Relaxed structures from a DFT study of Sc(cyclo[CCHCHCHCH]) adsorbed on Sc/Si-terminated ScSi(010) (axes c < a < b)

They can include metastable forms and reference structures, such as a clean host or a free molecule. Learned potentials proposed many of the starting structures, and made any amorphous part.

A slab (C5H4Sc33Si32), relaxed in rev-vdW-DF2 with the first 32 atoms held:
74
Lattice="10.8048 0 0 -0.896 10.7675 0 0 0 25" pbc="T T F"
Sc 0.619 0.673 6
Sc 6.022 0.673 6
Sc 3.096 3.365 6
Sc 8.499 3.365 6
Sc 0.171 6.057 6
Sc 5.574 6.057 6
Sc 2.648 8.749 6
Sc 8.051 8.749 6
Si 3.321 0.673 6.562
Si 8.723 0.673 6.562
Si 0.395 3.365 6.562
Si 5.798 3.365 6.562
Si 2.873 6.057 6.562
Si 8.275 6.057 6.562
Si -0.053 8.749 6.562
Si 5.35 8.749 6.562
Si 4.559 2.019 8.182
Si 9.961 2.019 8.182
Si 1.634 4.711 8.182
Si 7.036 4.711 8.182
Si 4.111 7.403 8.182
Si 9.514 7.403 8.182
Si 1.186 10.095 8.182
Si 6.588 10.095 8.182
Sc 1.858 2.019 8.744
Sc 7.26 2.019 8.744
Sc 4.335 4.711 8.744
Sc 9.738 4.711 8.744
Sc 1.41 7.403 8.744
Sc 6.812 7.403 8.744
Sc 3.887 10.095 8.744
Sc 9.289 10.095 8.744
Sc 4.549 2.025 10.928
Sc 9.959 2.012 10.938
Sc 1.638 4.71 10.927
Sc 7.033 4.708 10.939
Sc 4.11 7.408 10.944
Sc 9.513 7.397 10.943
Sc 1.192 10.103 10.937
Sc 6.589 10.087 10.944
Si 1.85 2.016 11.497
Si 7.254 2.019 11.494
Si 4.339 4.719 11.496
Si 9.738 4.704 11.505
Si 1.408 7.408 11.498
Si 6.807 7.391 11.5
Si 3.88 10.099 11.505
Si 9.3 10.092 11.49
Si 6.011 0.685 13.145
Si 8.495 3.36 13.137
Si 0.196 6.04 13.109
Si 8.042 8.744 13.088
Si 0.621 0.671 13.169
Si 3.095 3.367 13.15
Si 5.572 6.057 13.165
Si 2.631 8.751 13.164
Sc 3.316 0.679 13.583
Sc 8.712 0.661 13.612
Sc 0.398 3.361 13.587
Sc 5.794 3.366 13.58
Sc 2.873 6.056 13.579
Sc 5.362 8.776 13.626
Sc 8.303 6.061 13.745
Sc -0.098 8.732 13.662
H 0.173 7.608 15.619
Sc 7.994 8.924 15.717
C 8.896 6.736 15.824
C 9.985 7.656 16.108
C 8.022 6.889 16.954
H 7.065 6.378 17.072
C 9.767 8.32 17.356
H -0.379 9.048 17.828
C 8.546 7.84 17.879
H 8.09 8.153 18.819

A slab (C5H4Sc33Si32), relaxed in rev-vdW-DF2 with the first 32 atoms held:
74
Lattice="10.8048 0 0 -0.896 10.7675 0 0 0 25" pbc="T T F"
Sc 0.619 0.673 6
Sc 6.022 0.673 6
Sc 3.096 3.365 6
Sc 8.499 3.365 6
Sc 0.171 6.057 6
Sc 5.574 6.057 6
Sc 2.648 8.749 6
Sc 8.051 8.749 6
Si 3.321 0.673 6.562
Si 8.723 0.673 6.562
Si 0.395 3.365 6.562
Si 5.798 3.365 6.562
Si 2.873 6.057 6.562
Si 8.275 6.057 6.562
Si -0.053 8.749 6.562
Si 5.35 8.749 6.562
Si 4.559 2.019 8.182
Si 9.961 2.019 8.182
Si 1.634 4.711 8.182
Si 7.036 4.711 8.182
Si 4.111 7.403 8.182
Si 9.514 7.403 8.182
Si 1.186 10.095 8.182
Si 6.588 10.095 8.182
Sc 1.858 2.019 8.744
Sc 7.26 2.019 8.744
Sc 4.335 4.711 8.744
Sc 9.738 4.711 8.744
Sc 1.41 7.403 8.744
Sc 6.812 7.403 8.744
Sc 3.887 10.095 8.744
Sc 9.289 10.095 8.744
Sc 9.946 2.033 10.937
Sc 1.631 4.71 10.939
Sc 7.028 4.718 10.923
Sc 4.135 7.381 10.917
Sc 6.589 10.098 10.939
Sc 4.544 2.005 10.951
Sc 9.526 7.419 10.951
Sc 1.184 10.096 10.952
Si 1.857 2.031 11.491
Si 7.239 2.024 11.505
Si 4.329 4.687 11.502
Si 9.73 4.732 11.505
Si 1.418 7.396 11.492
Si 6.836 7.411 11.502
Si 3.894 10.087 11.492
Si 9.277 10.094 11.491
Si 0.554 0.734 13.049
Si 8.475 3.387 13.148
Si 5.589 6.043 13.148
Si 2.726 8.678 13.064
Si 5.974 0.662 13.166
Si 3.093 3.332 13.184
Si 0.178 6.105 13.166
Si 8.084 8.755 13.185
Sc 8.692 0.692 13.62
Sc 0.375 3.394 13.62
Sc 5.785 3.356 13.59
Sc 2.891 6.031 13.579
Sc 8.283 6.071 13.59
Sc 5.377 8.732 13.579
Sc 3.18 0.522 13.728
Sc 0.086 8.902 13.728
C 1.2 10.082 15.407
Sc 0.345 0.926 15.693
H 3.441 1.069 15.97
H -0.437 8.597 15.971
C 2.625 0.367 16.226
C 0.195 9.468 16.227
C 1.977 0.386 17.497
C 0.123 10.113 17.498
H 2.188 1.069 18.319
H -0.54 9.847 18.32

A slab (C5H4Sc33Si32, net moment 0.4 μB), relaxed in rev-vdW-DF2 with the first 32 atoms held:
74
Lattice="10.8048 0 0 -0.896 10.7675 0 0 0 25" pbc="T T F"
Sc 0.619 0.673 6
Sc 6.022 0.673 6
Sc 3.096 3.365 6
Sc 8.499 3.365 6
Sc 0.171 6.057 6
Sc 5.574 6.057 6
Sc 2.648 8.749 6
Sc 8.051 8.749 6
Si 3.321 0.673 6.562
Si 8.723 0.673 6.562
Si 0.395 3.365 6.562
Si 5.798 3.365 6.562
Si 2.873 6.057 6.562
Si 8.275 6.057 6.562
Si -0.053 8.749 6.562
Si 5.35 8.749 6.562
Si 4.559 2.019 8.182
Si 9.961 2.019 8.182
Si 1.634 4.711 8.182
Si 7.036 4.711 8.182
Si 4.111 7.403 8.182
Si 9.514 7.403 8.182
Si 1.186 10.095 8.182
Si 6.588 10.095 8.182
Sc 1.858 2.019 8.744
Sc 7.26 2.019 8.744
Sc 4.335 4.711 8.744
Sc 9.738 4.711 8.744
Sc 1.41 7.403 8.744
Sc 6.812 7.403 8.744
Sc 3.887 10.095 8.744
Sc 9.289 10.095 8.744
Sc 4.547 2.014 10.932
Sc 9.953 2.014 10.93
Sc 1.644 4.708 10.935
Sc 7.039 4.715 10.932
Sc 4.123 7.401 10.947
Sc 9.513 7.406 10.938
Sc 1.178 10.096 10.944
Sc 6.58 10.089 10.934
Si 1.848 2.021 11.514
Si 7.252 2.02 11.472
Si 4.342 4.708 11.51
Si 9.742 4.708 11.506
Si 1.424 7.408 11.483
Si 6.82 7.397 11.514
Si 3.88 10.089 11.497
Si 9.28 10.098 11.501
Si 0.61 0.679 13.146
Si 6.019 0.674 13.147
Si 8.467 3.352 13.093
Si 0.192 6.067 13.085
Si 3.088 3.363 13.151
Si 5.603 6.053 13.174
Si 2.645 8.752 13.168
Si 8.044 8.75 13.153
Sc 3.32 0.664 13.583
Sc 8.716 0.685 13.587
Sc 5.796 3.357 13.573
Sc 2.875 6.062 13.626
Sc -0.07 8.742 13.61
Sc 5.342 8.754 13.586
Sc 8.347 6.062 13.679
Sc 0.346 3.389 13.762
H 8.384 4.655 15.721
Sc 0.336 6.248 15.736
C -0.276 3.957 15.87
C 9.357 4.727 16.234
C 0.64 4.204 16.949
H 1.655 3.807 17.008
C 9.565 5.408 17.467
C 0.065 5.085 17.911
H 8.852 6.053 17.981
H 0.533 5.444 18.828

A slab (C5H4Sc33Si32), relaxed in rev-vdW-DF2 with the first 32 atoms held:
74
Lattice="10.8048 0 0 -0.896 10.7675 0 0 0 25" pbc="T T F"
Sc 0.619 0.673 6
Sc 6.022 0.673 6
Sc 3.096 3.365 6
Sc 8.499 3.365 6
Sc 0.171 6.057 6
Sc 5.574 6.057 6
Sc 2.648 8.749 6
Sc 8.051 8.749 6
Si 3.321 0.673 6.562
Si 8.723 0.673 6.562
Si 0.395 3.365 6.562
Si 5.798 3.365 6.562
Si 2.873 6.057 6.562
Si 8.275 6.057 6.562
Si -0.053 8.749 6.562
Si 5.35 8.749 6.562
Si 4.559 2.019 8.182
Si 9.961 2.019 8.182
Si 1.634 4.711 8.182
Si 7.036 4.711 8.182
Si 4.111 7.403 8.182
Si 9.514 7.403 8.182
Si 1.186 10.095 8.182
Si 6.588 10.095 8.182
Sc 1.858 2.019 8.744
Sc 7.26 2.019 8.744
Sc 4.335 4.711 8.744
Sc 9.738 4.711 8.744
Sc 1.41 7.403 8.744
Sc 6.812 7.403 8.744
Sc 3.887 10.095 8.744
Sc 9.289 10.095 8.744
Sc 9.938 2.041 10.917
Sc 1.637 4.711 10.939
Sc 7.044 4.703 10.923
Sc 4.126 7.389 10.937
Sc 6.587 10.091 10.94
Sc 4.546 2.002 10.951
Sc 9.528 7.417 10.951
Sc 1.188 10.093 10.951
Si 1.849 2.026 11.492
Si 7.236 2.011 11.502
Si 4.342 4.69 11.505
Si 9.743 4.735 11.502
Si 1.41 7.391 11.491
Si 6.833 7.397 11.506
Si 3.899 10.095 11.492
Si 9.281 10.102 11.492
Si 2.713 8.688 13.049
Si 0.541 0.744 13.064
Si 8.483 3.379 13.148
Si 5.597 6.035 13.148
Si 5.989 0.667 13.185
Si 3.089 3.316 13.166
Si 0.174 6.09 13.184
Si 8.098 8.76 13.166
Sc 8.695 0.69 13.579
Sc 0.376 3.391 13.579
Sc 5.789 3.351 13.59
Sc 2.893 6.027 13.62
Sc 8.288 6.066 13.59
Sc 5.379 8.73 13.621
Sc 3.181 0.52 13.729
Sc 0.087 8.9 13.727
C 1.172 10.109 15.407
Sc 2.916 8.49 15.693
H 3.711 0.816 15.977
H -0.185 8.361 15.964
C 0.635 9.057 16.222
C 2.178 10.716 16.23
C 1.281 9.031 17.495
C 2.243 10.067 17.5
H 1.064 8.347 18.314
H 2.905 10.329 18.325

A slab (C5H4Sc33Si32, net moment 0.4 μB), relaxed in rev-vdW-DF2 with the first 32 atoms held:
74
Lattice="10.8048 0 0 -0.896 10.7675 0 0 0 25" pbc="T T F"
Sc 0.619 0.673 6
Sc 6.022 0.673 6
Sc 3.096 3.365 6
Sc 8.499 3.365 6
Sc 0.171 6.057 6
Sc 5.574 6.057 6
Sc 2.648 8.749 6
Sc 8.051 8.749 6
Si 3.321 0.673 6.562
Si 8.723 0.673 6.562
Si 0.395 3.365 6.562
Si 5.798 3.365 6.562
Si 2.873 6.057 6.562
Si 8.275 6.057 6.562
Si -0.053 8.749 6.562
Si 5.35 8.749 6.562
Si 4.559 2.019 8.182
Si 9.961 2.019 8.182
Si 1.634 4.711 8.182
Si 7.036 4.711 8.182
Si 4.111 7.403 8.182
Si 9.514 7.403 8.182
Si 1.186 10.095 8.182
Si 6.588 10.095 8.182
Sc 1.858 2.019 8.744
Sc 7.26 2.019 8.744
Sc 4.335 4.711 8.744
Sc 9.738 4.711 8.744
Sc 1.41 7.403 8.744
Sc 6.812 7.403 8.744
Sc 3.887 10.095 8.744
Sc 9.289 10.095 8.744
Sc 4.547 2.014 10.932
Sc 9.953 2.014 10.93
Sc 1.644 4.708 10.935
Sc 7.039 4.715 10.932
Sc 4.123 7.401 10.947
Sc 9.513 7.406 10.938
Sc 1.179 10.096 10.944
Sc 6.58 10.089 10.934
Si 1.848 2.021 11.514
Si 7.252 2.02 11.471
Si 4.342 4.708 11.51
Si 9.742 4.708 11.506
Si 1.424 7.408 11.483
Si 6.82 7.397 11.514
Si 3.88 10.089 11.497
Si 9.28 10.098 11.501
Si 0.61 0.679 13.146
Si 6.019 0.674 13.147
Si 8.467 3.352 13.092
Si 0.192 6.067 13.085
Si 3.088 3.363 13.151
Si 5.603 6.053 13.174
Si 2.645 8.752 13.168
Si 8.044 8.75 13.153
Sc 3.32 0.664 13.583
Sc 8.716 0.685 13.587
Sc 5.796 3.357 13.573
Sc 2.875 6.062 13.626
Sc -0.07 8.742 13.61
Sc 5.342 8.754 13.586
Sc 8.347 6.062 13.679
Sc 0.346 3.389 13.762
H 8.38 4.657 15.711
Sc 0.334 6.249 15.736
C -0.281 3.958 15.869
C 9.352 4.73 16.227
H 1.645 3.808 17.017
C 0.631 4.207 16.953
C 9.553 5.412 17.46
C 0.051 5.089 17.911
H 8.839 6.058 17.97
H 0.515 5.449 18.83
